Relaxed crystal structures

LaMg6In6 (Immm), relaxed in r2SCAN:
{"group": "Immm", "cell": {"a": 6.156, "b": 9.773, "c": 10.388}, "sites": [["La", "2a", 0, 0, 0], ["Mg", "4h", 0, 0.2602, 0.5], ["Mg", "8k", 0.25, 0.25, 0.25], ["In", "4g", 0, 0.3495, 0], ["In", "4i", 0, 0, 0.3444], ["In", "4j", 0.5, 0, 0.1744]]}

La2Mg2Al15 (R-3m), relaxed in r2SCAN:
{"group": "R-3m", "cell": {"a": 9.47, "c": 13.819}, "sites": [["La", "6c", 0, 0, 0.3476], ["Mg", "6c", 0, 0, 0.1021], ["Al", "9d", 0.5, 0, 0.5], ["Al", "18f", 0.2922, 0, 0], ["Al", "18h", 0.1649, 0.8351, 0.4854]]}

Dy3MgIn (Cmcm), relaxed in r2SCAN:
{"group": "Cmcm", "cell": {"a": 5.195, "b": 20.388, "c": 5.235}, "sites": [["Dy", "4c", 0, 0.0592, 0.25], ["Dy", "4c", 0, 0.2505, 0.25], ["Dy", "4c", 0, 0.4406, 0.25], ["Mg", "4c", 0, 0.8455, 0.25], ["In", "4c", 0, 0.657, 0.25]]}

Y5MgIn3 (P63/mcm), relaxed in r2SCAN:
{"group": "P6_3/mcm", "cell": {"a": 9.284, "c": 6.649}, "sites": [["Y", "4d", "1/3", "2/3", 0], ["Y", "6g", 0.3002, 0, 0.25], ["Mg", "2b", 0, 0, 0], ["In", "6g", 0.6394, 0, 0.25]]}
